Relaxed structures: Fd-3m YNi2(110) on F-43m CdS(110)

2 cells of YNi2(110) on 3 of CdS(110), with [001] along [1-1-2]; the film is strained by +1.1% and +1.1% in the plane and −0.7% along its normal. The learned potential PET-MAD placed the film on the substrate, for up to three pairs of terminations. DFT then relaxed up to 6 Å on each side of the interface, with the rest of the substrate held and the rest of the film rigid, and the same atoms of each slab alone.

The interface (33 Cd, 40 Ni, 33 S and 20 Y atoms), relaxed in r2SCAN+rVV10:
126
Lattice="4.1451 5.862 0 -8.2902 5.862 0 0 0 48" pbc="T T F"
S -2.065 1.59 6.924
S -6.21 7.452 6.924
S -2.065 7.452 6.924
Cd 0.007 0.443 7.573
Cd -4.138 6.305 7.573
Cd 0.007 6.305 7.573
Cd -2.067 2.965 9.021
Cd 2.078 2.965 9.021
Cd -2.067 8.827 9.021
S -4.14 4.418 9.19
S 0.005 4.418 9.19
S -4.14 10.28 9.19
S -2.069 1.511 11.162
S -6.214 7.373 11.162
S -2.069 7.373 11.162
Cd 0.003 0.048 11.256
Cd -4.142 5.91 11.256
Cd 0.003 5.91 11.256
Cd -2.072 2.931 13.266
Cd 2.072 2.931 13.266
S -4.145 4.396 13.266
S 0 4.397 13.266
Cd -2.072 8.793 13.266
S -4.145 10.258 13.266
Cd 0 0 15.338
S -2.073 1.466 15.338
Cd -4.145 5.862 15.338
Cd 0 5.862 15.338
S -6.218 7.327 15.338
S -2.073 7.328 15.338
Cd -2.072 2.931 17.411
Cd 2.072 2.931 17.411
S -4.145 4.396 17.411
S 0 4.397 17.411
Cd -2.072 8.793 17.411
S -4.145 10.258 17.411
Cd 0 0 19.484
S -2.073 1.466 19.484
Cd -4.145 5.862 19.484
Cd 0 5.862 19.484
S -6.218 7.327 19.484
S -2.073 7.328 19.484
Cd -2.072 2.931 21.556
Cd 2.072 2.931 21.556
S -4.145 4.396 21.556
S 0 4.397 21.556
Cd -2.072 8.793 21.556
S -4.145 10.258 21.556
Cd 0.046 0.089 23.546
Cd -0.084 6 23.49
S -6.116 7.307 23.604
S 2.052 7.314 23.596
Cd -4.093 5.766 23.707
S -2.136 7.406 23.719
S -0.031 4.261 25.296
Cd -6.079 8.946 25.516
S -4.053 10.427 25.626
Cd -2.075 2.777 25.731
S -4.133 4.345 25.863
Cd -2.141 8.778 25.909
Cd 0.157 5.268 27.525
S -6.054 8 27.879
S -1.545 1.624 27.951
S -2.487 7.208 27.958
Cd -3.879 11.254 28.07
Y -4.804 5.67 28.161
Cd -2.295 4.037 28.886
Ni -2.122 9.052 29.009
Ni 1.929 5.816 29.259
Y 0.459 3.011 29.736
Y -0.858 6.566 30.142
Y -4.568 8.994 30.114
Ni -4.329 3.59 30.34
Ni -6.478 5.116 30.307
Ni -0.245 0.446 30.532
Ni -2.3 1.998 30.529
Ni -2.079 4.275 31.526
Ni 1.841 5.603 31.591
Ni -6.431 7.293 31.582
Ni -2.15 8.77 31.552
Y -4.529 5.419 32.205
Y -0.646 2.133 32.722
Ni 1.928 3.565 32.731
Ni -0.138 5.05 32.754
Ni -2.113 6.587 32.753
Ni -4.26 8.065 32.775
Y 0.356 8.069 32.766
Y -3.675 10.867 32.752
Ni -2.221 4.355 33.979
Ni 1.934 5.777 33.99
Ni -6.326 7.252 34.011
Ni -2.2 8.726 33.993
Ni -0.14 0.647 35.21
Ni -2.213 2.119 35.21
Ni -4.285 3.578 35.21
Y 0.381 3.59 35.21
Ni -6.358 5.05 35.21
Y -3.764 6.521 35.21
Y -0.665 6.506 35.21
Y -4.811 9.437 35.21
Ni 1.918 5.764 36.412
Ni -2.227 8.695 36.412
Ni -2.207 4.326 36.461
Ni -6.352 7.257 36.461
Y -0.649 2.13 37.66
Ni 1.927 3.572 37.739
Ni -0.151 5.04 37.738
Y -4.794 5.061 37.66
Ni -2.218 6.503 37.739
Ni -4.296 7.971 37.738
Y 0.362 7.958 37.654
Y -3.783 10.889 37.654
Ni 1.901 5.738 38.836
Ni -2.244 8.669 38.836
Ni -2.159 4.393 39.011
Ni -6.304 7.324 39.011
Ni -0.141 0.65 39.932
Ni -2.214 2.117 39.933
Ni -4.286 3.581 39.932
Ni -6.359 5.048 39.933
Y 0.291 3.456 40.337
Y -3.854 6.387 40.337
Y -0.528 6.695 40.423
Y -4.673 9.626 40.423
Ni 1.93 5.775 41.093
Ni -2.215 8.706 41.093

The strained slab of Fd-3m YNi2(110) alone (40 Ni and 20 Y atoms), relaxed in r2SCAN+rVV10:
60
Lattice="4.1451 5.862 0 -8.2902 5.862 0 0 0 25.6" pbc="T T F"
Ni 1.971 5.836 6.878
Ni -2.176 8.767 6.878
Y -0.503 6.734 7.626
Y -4.651 9.663 7.63
Y 0.333 3.524 7.708
Y -3.808 6.454 7.709
Ni -0.116 0.687 8.083
Ni -2.189 2.153 8.083
Ni -4.261 3.618 8.083
Ni -6.334 5.084 8.083
Ni -2.142 4.418 9.004
Ni -6.286 7.349 9.004
Ni 1.93 5.779 9.141
Ni -2.215 8.71 9.141
Ni 1.954 3.605 10.265
Ni -0.129 5.078 10.264
Ni -2.19 6.536 10.265
Ni -4.274 8.009 10.265
Y -0.627 2.162 10.356
Y -4.772 5.093 10.356
Y 0.387 7.994 10.376
Y -3.758 10.925 10.377
Ni -2.183 4.36 11.553
Ni 1.934 5.786 11.572
Ni -6.328 7.291 11.553
Ni -2.211 8.717 11.572
Ni -0.121 0.675 12.81
Ni -2.194 2.147 12.81
Ni -4.266 3.606 12.81
Y 0.4 3.618 12.81
Ni -6.339 5.078 12.81
Y -3.745 6.549 12.81
Y -0.647 6.533 12.809
Y -4.792 9.464 12.809
Ni 1.937 5.792 14.012
Ni -2.208 8.723 14.012
Ni -2.188 4.354 14.061
Ni -6.333 7.285 14.061
Y -0.63 2.158 15.26
Ni 1.946 3.6 15.339
Y -4.775 5.089 15.26
Ni -0.132 5.068 15.337
Ni -2.199 6.531 15.339
Ni -4.277 7.999 15.337
Y 0.381 7.985 15.254
Y -3.764 10.916 15.254
Ni 1.919 5.766 16.436
Ni -2.225 8.697 16.436
Ni -2.14 4.42 16.61
Ni -6.285 7.351 16.61
Ni -0.122 0.678 17.531
Ni -2.195 2.145 17.533
Ni -4.267 3.609 17.531
Ni -6.34 5.076 17.533
Y 0.31 3.484 17.937
Y -3.835 6.415 17.937
Y -0.509 6.722 18.023
Y -4.654 9.653 18.023
Ni 1.949 5.803 18.693
Ni -2.196 8.734 18.693

The interface (33 Cd, 40 Ni, 33 S and 20 Y atoms), relaxed in r2SCAN+rVV10:
126
Lattice="4.1451 5.862 0 -8.2902 5.862 0 0 0 48" pbc="T T F"
S -2.065 1.59 7.272
S -6.21 7.452 7.272
S -2.065 7.452 7.272
Cd 0.007 0.443 7.921
Cd -4.138 6.305 7.921
Cd 0.007 6.305 7.921
Cd -2.067 2.965 9.369
Cd 2.078 2.965 9.369
Cd -2.067 8.827 9.369
S -4.14 4.418 9.538
S 0.005 4.418 9.538
S -4.14 10.28 9.538
S -2.069 1.511 11.509
S -6.214 7.373 11.509
S -2.069 7.373 11.509
Cd 0.003 0.048 11.604
Cd -4.142 5.91 11.604
Cd 0.003 5.91 11.604
Cd -2.072 2.931 13.614
Cd 2.072 2.931 13.614
S -4.145 4.396 13.614
S 0 4.397 13.614
Cd -2.072 8.793 13.614
S -4.145 10.258 13.614
Cd 0 0 15.686
S -2.073 1.466 15.686
Cd -4.145 5.862 15.686
Cd 0 5.862 15.686
S -6.218 7.327 15.686
S -2.073 7.328 15.686
Cd -2.072 2.931 17.759
Cd 2.072 2.931 17.759
S -4.145 4.396 17.759
S 0 4.397 17.759
Cd -2.072 8.793 17.759
S -4.145 10.258 17.759
Cd 0 0 19.831
S -2.073 1.466 19.831
Cd -4.145 5.862 19.831
Cd 0 5.862 19.831
S -6.218 7.327 19.831
S -2.073 7.328 19.831
Cd -2.072 2.931 21.904
Cd 2.072 2.931 21.904
S -4.145 4.396 21.904
S 0 4.397 21.904
Cd -2.072 8.793 21.904
S -4.145 10.258 21.904
Cd -4.13 6.017 23.837
Cd 0.08 6.011 23.841
S -6.326 7.248 23.915
S -2.028 7.385 24.039
S -1.975 1.567 24.051
Cd -4.211 11.599 24.063
S -4.243 4.476 25.815
Cd -2.001 3.311 25.9
S 0.157 4.644 25.939
S -4.205 9.868 25.916
Cd 1.834 2.752 26.008
Cd -1.978 8.678 26.289
Cd -4.138 5.853 27.873
Cd 0.874 5.733 28.157
S -1.863 3.004 28.406
S -6.808 7.496 28.363
Cd -4.631 10.16 28.373
S -1.438 8.286 28.839
Ni 1.425 3.629 29.646
Ni -6.888 5.464 29.644
Ni 0.783 7.901 29.591
Ni -2.787 6.769 29.727
Y -0.542 1.419 30.18
Y -1.222 4.596 30.464
Y -4.421 4.363 30.63
Y -5.29 7.487 30.602
Ni -2.813 9.098 30.624
Ni 1.22 5.815 30.818
Ni -4.921 10.392 30.902
Ni -0.901 7.341 31.028
Ni -2.872 2.282 32.02
Ni -6.952 5.263 32.048
Ni 1.255 3.672 32.057
Ni -2.94 6.619 32.112
Ni -0.802 3.002 33.176
Ni -2.888 4.46 33.216
Y -0.268 5.882 33.236
Y 2.87 6.039 33.164
Ni -7.008 7.416 33.242
Y -4.443 8.923 33.236
Y -1.338 8.856 33.239
Ni -4.966 5.949 33.264
Ni -2.866 2.293 34.482
Ni 1.272 3.734 34.502
Ni -7.035 5.224 34.495
Ni -2.891 6.664 34.514
Y -0.281 1.556 35.715
Y -4.426 4.487 35.715
Y -1.329 4.472 35.716
Ni 1.272 5.945 35.716
Y -5.474 7.403 35.716
Ni -0.807 7.408 35.716
Ni -2.873 8.876 35.716
Ni -4.952 10.339 35.716
Ni -2.859 2.308 36.957
Ni 1.249 3.72 36.961
Ni -7.004 5.239 36.957
Ni -2.896 6.651 36.961
Y -0.287 5.94 38.117
Y 2.827 5.949 38.119
Y -4.432 8.871 38.117
Y -1.318 8.88 38.119
Ni -0.807 3.015 38.272
Ni -2.877 4.479 38.271
Ni -4.952 5.946 38.272
Ni -7.022 7.41 38.271
Ni -2.819 2.363 39.507
Ni 1.208 3.661 39.506
Ni -6.964 5.294 39.507
Ni -2.937 6.592 39.506
Ni 1.266 5.945 40.357
Ni -0.807 7.407 40.359
Ni -2.879 8.876 40.357
Ni -4.952 10.338 40.359
Y -0.407 1.374 40.754
Y -4.552 4.305 40.754
Y -1.2 4.647 40.753
Y -5.345 7.579 40.753

The strained slab of Fd-3m YNi2(110) alone (40 Ni and 20 Y atoms), relaxed in r2SCAN+rVV10:
60
Lattice="4.1451 5.862 0 -8.2902 5.862 0 0 0 24" pbc="T T F"
Ni -2.89 2.259 6.483
Ni 1.299 3.785 6.484
Ni -7.035 5.189 6.483
Ni -2.847 6.717 6.484
Y -0.355 1.448 7.203
Y -4.498 4.38 7.206
Y -1.237 4.596 7.205
Y -5.383 7.526 7.208
Ni 1.277 5.953 7.644
Ni -0.796 7.419 7.644
Ni -2.868 8.884 7.644
Ni -4.941 10.35 7.644
Ni -2.84 2.329 8.753
Ni 1.249 3.716 8.754
Ni -6.985 5.26 8.753
Ni -2.896 6.646 8.754
Ni -0.796 3.022 9.932
Ni -2.868 4.488 9.932
Ni -4.941 5.954 9.933
Ni -7.013 7.419 9.932
Y -0.295 5.928 9.967
Y 2.849 5.979 9.966
Y -4.439 8.86 9.968
Y -1.295 8.909 9.967
Ni -2.863 2.296 11.203
Ni 1.272 3.748 11.204
Ni -7.008 5.228 11.203
Ni -2.874 6.679 11.205
Y -0.272 1.565 12.439
Y -4.417 4.496 12.439
Y -1.319 4.481 12.439
Ni 1.281 5.953 12.439
Y -5.464 7.412 12.439
Ni -0.797 7.417 12.439
Ni -2.864 8.884 12.439
Ni -4.942 10.348 12.439
Ni -2.849 2.316 13.68
Ni 1.259 3.729 13.684
Ni -6.994 5.247 13.68
Ni -2.886 6.66 13.684
Y -0.277 5.949 14.841
Y 2.837 5.957 14.842
Y -4.422 8.88 14.841
Y -1.308 8.888 14.842
Ni -0.798 3.023 14.996
Ni -2.867 4.488 14.994
Ni -4.942 5.955 14.996
Ni -7.012 7.419 14.994
Ni -2.809 2.372 16.23
Ni 1.218 3.67 16.23
Ni -6.955 5.303 16.23
Ni -2.927 6.601 16.23
Ni 1.276 5.954 17.08
Ni -0.797 7.416 17.082
Ni -2.869 8.885 17.08
Ni -4.942 10.347 17.082
Y -0.397 1.383 17.477
Y -4.542 4.314 17.477
Y -1.19 4.656 17.476
Y -5.336 7.587 17.476

The interface (33 Cd, 40 Ni, 33 S and 20 Y atoms), relaxed in r2SCAN+rVV10:
126
Lattice="4.1451 5.862 0 -8.2902 5.862 0 0 0 48" pbc="T T F"
S -2.065 1.59 7.12
S -6.21 7.452 7.12
S -2.065 7.452 7.12
Cd 0.007 0.443 7.769
Cd -4.138 6.305 7.769
Cd 0.007 6.305 7.769
Cd -2.067 2.965 9.217
Cd 2.078 2.965 9.217
Cd -2.067 8.827 9.217
S -4.14 4.418 9.386
S 0.005 4.418 9.386
S -4.14 10.28 9.386
S -2.069 1.511 11.357
S -6.214 7.373 11.357
S -2.069 7.373 11.357
Cd 0.003 0.048 11.452
Cd -4.142 5.91 11.452
Cd 0.003 5.91 11.452
Cd -2.072 2.931 13.462
Cd 2.072 2.931 13.462
S -4.145 4.396 13.462
S 0 4.397 13.462
Cd -2.072 8.793 13.462
S -4.145 10.258 13.462
Cd 0 0 15.534
S -2.073 1.466 15.534
Cd -4.145 5.862 15.534
Cd 0 5.862 15.534
S -6.218 7.327 15.534
S -2.073 7.328 15.534
Cd -2.072 2.931 17.607
Cd 2.072 2.931 17.607
S -4.145 4.396 17.607
S 0 4.397 17.607
Cd -2.072 8.793 17.607
S -4.145 10.258 17.607
Cd 0 0 19.68
S -2.073 1.466 19.68
Cd -4.145 5.862 19.68
Cd 0 5.862 19.68
S -6.218 7.327 19.68
S -2.073 7.328 19.68
Cd -2.072 2.931 21.752
Cd 2.072 2.931 21.752
S -4.145 4.396 21.752
S 0 4.397 21.752
Cd -2.072 8.793 21.752
S -4.145 10.258 21.752
Cd -8.238 5.885 23.821
S -6.168 7.322 23.756
S -2.062 7.252 23.767
S 2.086 7.279 23.795
Cd -4.137 5.817 23.851
Cd 0.018 5.807 23.882
Cd 2.112 3.177 25.59
S -4.11 4.243 25.831
Cd -2.11 8.756 25.754
Cd -1.976 2.841 25.865
S -4.059 10.353 25.933
S -0.021 4.482 26.077
S -6.138 7.337 27.504
S -2.493 7.427 27.922
S -1.68 1.569 28.061
Cd -4.317 5.397 28.054
Cd -3.63 11.284 28.358
Cd 0.44 3.292 28.506
Y -1.415 5.599 29.669
Y -4.944 8.345 29.681
Y 1.977 5.762 30.036
Y -1.717 8.845 29.986
Ni -1.621 2.774 30.078
Ni -3.591 4.273 30.295
Ni -5.707 5.693 30.27
Ni 0.571 1.342 30.365
Ni -3.704 10.774 31.132
Ni 0.523 3.625 31.199
Ni -3.614 6.486 31.31
Ni 0.533 7.946 31.35
Ni 2.594 4.299 32.445
Ni -1.543 7.215 32.404
Ni -3.599 8.69 32.405
Y -1.013 1.361 32.545
Y -1.988 4.3 32.543
Ni 0.506 5.775 32.46
Y -6.192 7.348 32.514
Y -5.174 4.363 32.644
Ni 0.535 3.588 33.728
Ni -3.637 10.883 33.685
Ni -3.586 6.548 33.756
Ni 0.505 7.943 33.773
Ni 0.53 1.378 34.994
Ni -1.548 2.841 34.994
Ni -3.615 4.309 34.994
Ni -5.693 5.772 34.994
Y -1.023 5.782 34.994
Y 2.075 5.767 34.994
Y -5.168 8.713 34.994
Y -2.07 8.698 34.994
Ni 0.529 3.583 36.207
Ni -3.616 6.514 36.207
Ni 0.521 7.968 36.209
Ni -3.624 10.899 36.209
Y -1.045 1.352 37.479
Y -5.19 4.283 37.479
Y -2.046 4.336 37.478
Ni 2.597 4.311 37.495
Ni 0.527 5.776 37.493
Ni -1.548 7.242 37.495
Y -6.191 7.267 37.478
Ni -3.618 8.707 37.493
Ni 0.56 3.628 38.645
Ni -3.585 6.559 38.645
Ni 0.491 7.925 38.646
Ni -3.654 10.856 38.646
Ni 0.526 1.378 39.78
Ni -1.547 2.845 39.781
Ni -3.619 4.309 39.78
Ni -5.692 5.776 39.781
Y -1.117 5.647 40.291
Y 2.172 5.902 40.294
Y -5.262 8.578 40.291
Y -1.973 8.834 40.294
Ni 0.498 3.536 40.914
Ni -3.647 6.467 40.914
Ni 0.557 8.017 40.917
Ni -3.588 10.948 40.917

The strained slab of Fd-3m YNi2(110) alone (40 Ni and 20 Y atoms), relaxed in r2SCAN+rVV10:
60
Lattice="4.1451 5.862 0 -8.2902 5.862 0 0 0 24" pbc="T T F"
Y -1.145 5.592 6.53
Y 2.208 5.937 6.531
Y -5.29 8.523 6.53
Y -1.937 8.868 6.531
Ni 0.531 1.369 6.892
Ni -1.542 2.834 6.892
Ni -3.614 4.3 6.892
Ni -5.687 5.765 6.892
Ni 0.576 3.631 7.767
Ni -3.569 6.562 7.767
Ni 0.486 7.9 7.768
Ni -3.659 10.831 7.768
Ni 2.604 4.3 8.988
Ni 0.531 5.766 8.988
Ni -1.541 7.231 8.988
Ni -3.614 8.697 8.988
Y -1.022 1.37 9.154
Y -5.167 4.301 9.154
Y -2.059 4.3 9.153
Y -6.204 7.231 9.153
Ni 0.555 3.602 10.3
Ni -3.59 6.533 10.3
Ni 0.507 7.93 10.301
Ni -3.639 10.861 10.301
Ni 0.535 1.37 11.561
Ni -1.543 2.833 11.561
Ni -3.61 4.301 11.561
Ni -5.688 5.764 11.561
Y -1.018 5.774 11.561
Y 2.08 5.759 11.561
Y -5.163 8.705 11.561
Y -2.065 8.69 11.561
Ni 0.534 3.575 12.774
Ni -3.611 6.506 12.774
Ni 0.526 7.96 12.776
Ni -3.619 10.891 12.776
Y -1.04 1.344 14.046
Y -5.185 4.275 14.046
Y -2.041 4.328 14.046
Y -6.186 7.259 14.046
Ni 2.602 4.303 14.062
Ni 0.532 5.768 14.06
Ni -1.543 7.234 14.062
Ni -3.613 8.699 14.06
Ni 0.565 3.62 15.213
Ni -3.58 6.551 15.213
Ni 0.496 7.917 15.213
Ni -3.649 10.848 15.213
Ni 0.531 1.37 16.347
Ni -1.542 2.837 16.348
Ni -3.614 4.301 16.347
Ni -5.687 5.768 16.348
Y -1.112 5.639 16.858
Y 2.177 5.894 16.861
Y -5.257 8.57 16.858
Y -1.968 8.825 16.861
Ni 0.503 3.528 17.482
Ni -3.642 6.459 17.482
Ni 0.562 8.009 17.484
Ni -3.583 10.94 17.484
